Relaxed structures: Fm-3m Cs2PtCl6(110) on P21/m HfS3(001)

1 cell of Cs2PtCl6(110) on 4 of HfS3(001), with [1-10] along [010]; the film is strained by +0.4% and +0.0% in the plane and +0.1% along its normal. The learned potential PET-MAD placed the film on the substrate, for up to three pairs of terminations. DFT then relaxed up to 6 Å on each side of the interface, with the rest of the substrate held and the rest of the film rigid, and the same atoms of each slab alone.

The interface (36 Cl, 12 Cs, 24 Hf, 6 Pt and 72 S atoms), relaxed in r2SCAN+rVV10:
150
Lattice="7.1818 0 0 0 10.1914 0 0 0 60.48" pbc="T T F"
S 0.893 1.917 6.548
S 4.484 1.917 6.548
S 0.899 4.937 6.539
S 4.49 4.937 6.539
S 0.893 7.012 6.548
S 4.484 7.012 6.548
S 0.899 10.032 6.539
S 4.49 10.032 6.539
Hf 2.691 0.877 8.097
Hf 6.282 0.877 8.097
Hf 2.691 5.973 8.097
Hf 6.282 5.973 8.097
S 2.692 3.425 8.998
S 6.283 3.425 8.998
S 2.692 8.521 8.998
S 6.283 8.521 8.998
S 0.897 0.874 9.946
S 4.488 0.874 9.946
S 0.897 5.97 9.946
S 4.488 5.97 9.946
Hf 0.898 3.423 10.843
Hf 4.489 3.423 10.843
Hf 0.898 8.519 10.843
Hf 4.489 8.519 10.843
S 2.693 2.38 12.388
S 6.284 2.38 12.388
S 2.693 4.452 12.404
S 6.284 4.452 12.404
S 2.693 7.475 12.388
S 6.284 7.475 12.388
S 2.693 9.548 12.404
S 6.284 9.548 12.404
S 0.898 1.025 15.446
S 4.489 1.025 15.446
S 0.898 6.12 15.446
S 4.489 6.12 15.446
S 0.898 3.098 15.461
S 4.489 3.098 15.461
S 0.898 8.193 15.461
S 4.489 8.193 15.461
Hf 2.693 2.054 17.007
Hf 6.284 2.054 17.007
Hf 2.693 7.149 17.007
Hf 6.284 7.149 17.007
S 2.693 4.603 17.908
S 6.284 4.603 17.908
S 2.693 9.698 17.908
S 6.284 9.698 17.908
S 0.898 2.053 18.86
S 4.489 2.053 18.86
S 0.898 7.149 18.86
S 4.489 7.149 18.86
Hf 0.898 4.602 19.762
Hf 4.489 4.602 19.762
Hf 0.898 9.698 19.762
Hf 4.489 9.698 19.762
S 2.693 0.535 21.322
S 6.284 0.535 21.322
S 2.693 3.558 21.307
S 6.284 3.558 21.307
S 2.693 5.631 21.322
S 6.284 5.631 21.322
S 2.693 8.654 21.307
S 6.284 8.654 21.307
S 0.898 2.203 24.365
S 4.489 2.203 24.365
S 0.898 4.276 24.38
S 4.489 4.276 24.38
S 0.898 7.299 24.365
S 4.489 7.299 24.365
S 0.898 9.372 24.38
S 4.489 9.372 24.38
Hf 2.693 3.232 25.925
Hf 6.284 3.232 25.925
Hf 2.693 8.328 25.925
Hf 6.284 8.328 25.925
S 2.694 0.682 26.827
S 6.285 0.683 26.835
S 2.694 5.785 26.827
S 6.285 5.782 26.834
S 0.898 3.232 27.781
S 4.489 3.232 27.781
S 0.898 8.328 27.786
S 4.489 8.328 27.786
Hf 0.905 0.677 28.686
Hf 4.482 0.677 28.686
Hf 0.905 5.788 28.686
Hf 4.482 5.788 28.686
S 2.694 1.723 30.208
S 6.285 1.728 30.231
S 2.694 4.738 30.203
S 6.285 4.735 30.229
S 2.693 6.816 30.267
S 6.284 6.817 30.274
S 2.695 9.836 30.263
S 6.286 9.838 30.272
Cl 1.013 3.235 32.832
Cl 4.38 3.236 32.831
Cs 6.29 0.755 34.359
Cl 2.697 0.895 34.403
Pt 2.697 3.234 34.432
Cl 2.697 5.574 34.406
Cs 6.288 5.713 34.364
Cl 1.027 3.233 36.087
Cl 4.368 3.234 36.086
Cl 0.756 8.33 36.263
Cl 4.639 8.331 36.263
Cl 6.288 0.476 37.923
Cs 2.697 0.688 37.939
Cs 2.699 5.781 37.939
Cl 6.288 5.993 37.923
Pt 6.288 8.331 37.921
Cl 0.761 8.33 39.575
Cl 4.633 8.331 39.575
Cl 1.042 3.235 39.857
Cl 4.352 3.234 39.857
Cs 6.289 0.687 41.514
Cl 2.696 0.896 41.511
Pt 2.697 3.235 41.512
Cl 2.698 5.573 41.513
Cs 6.287 5.782 41.511
Cl 1.043 3.236 43.167
Cl 4.351 3.235 43.167
Cl 0.761 8.329 43.45
Cl 4.633 8.331 43.45
Cl 6.289 0.477 45.106
Cs 2.696 0.687 45.104
Cs 2.698 5.783 45.106
Cl 6.287 5.992 45.104
Pt 6.288 8.33 45.105
Cl 0.761 8.33 46.76
Cl 4.633 8.331 46.76
Cl 1.042 3.235 47.043
Cl 4.352 3.234 47.043
Cs 6.293 0.677 48.686
Cl 2.697 0.897 48.694
Pt 2.698 3.235 48.699
Cl 2.697 5.574 48.698
Cs 6.288 5.791 48.683
Cl 1.052 3.232 50.366
Cl 4.343 3.233 50.367
Cl 0.763 8.327 50.606
Cl 4.631 8.327 50.602
Cl 6.284 0.478 52.277
Cs 2.696 0.583 52.25
Cs 2.702 5.882 52.256
Cl 6.287 5.988 52.274
Pt 6.287 8.329 52.272
Cl 0.757 8.327 53.916
Cl 4.631 8.325 53.911

The strained slab of Fm-3m Cs2PtCl6(110) alone (36 Cl, 12 Cs and 6 Pt atoms), relaxed in r2SCAN+rVV10:
54
Lattice="7.1818 0 0 0 10.1914 0 0 0 34.56" pbc="T T F"
Cl 1.046 3.233 6.699
Cl 4.342 3.233 6.698
Cs 6.288 0.798 8.345
Cl 2.696 0.894 8.342
Pt 2.695 3.233 8.335
Cl 2.695 5.572 8.341
Cs 6.286 5.669 8.346
Cl 1.036 3.233 10.006
Cl 4.355 3.233 10.004
Cl 0.751 8.33 10.227
Cl 4.641 8.33 10.227
Cl 6.287 0.476 11.892
Cs 2.696 0.694 11.9
Cs 2.698 5.775 11.899
Cl 6.287 5.992 11.893
Pt 6.287 8.33 11.889
Cl 0.76 8.33 13.545
Cl 4.633 8.331 13.545
Cl 1.041 3.235 13.828
Cl 4.351 3.234 13.828
Cs 6.288 0.687 15.484
Cl 2.695 0.896 15.482
Pt 2.696 3.235 15.483
Cl 2.697 5.573 15.484
Cs 6.286 5.782 15.482
Cl 1.042 3.236 17.138
Cl 4.351 3.234 17.138
Cl 0.76 8.329 17.421
Cl 4.632 8.33 17.421
Cl 6.288 0.477 19.077
Cs 2.695 0.686 19.074
Cs 2.697 5.782 19.077
Cl 6.286 5.992 19.075
Pt 6.287 8.33 19.075
Cl 0.76 8.33 20.73
Cl 4.633 8.331 20.73
Cl 1.041 3.235 21.013
Cl 4.351 3.234 21.013
Cs 6.292 0.677 22.657
Cl 2.696 0.897 22.665
Pt 2.697 3.235 22.67
Cl 2.696 5.574 22.669
Cs 6.287 5.791 22.653
Cl 1.051 3.232 24.337
Cl 4.342 3.233 24.337
Cl 0.762 8.327 24.576
Cl 4.63 8.327 24.572
Cl 6.283 0.478 26.248
Cs 2.695 0.583 26.221
Cs 2.701 5.882 26.227
Cl 6.286 5.988 26.244
Pt 6.286 8.329 26.242
Cl 0.756 8.327 27.886
Cl 4.63 8.325 27.881
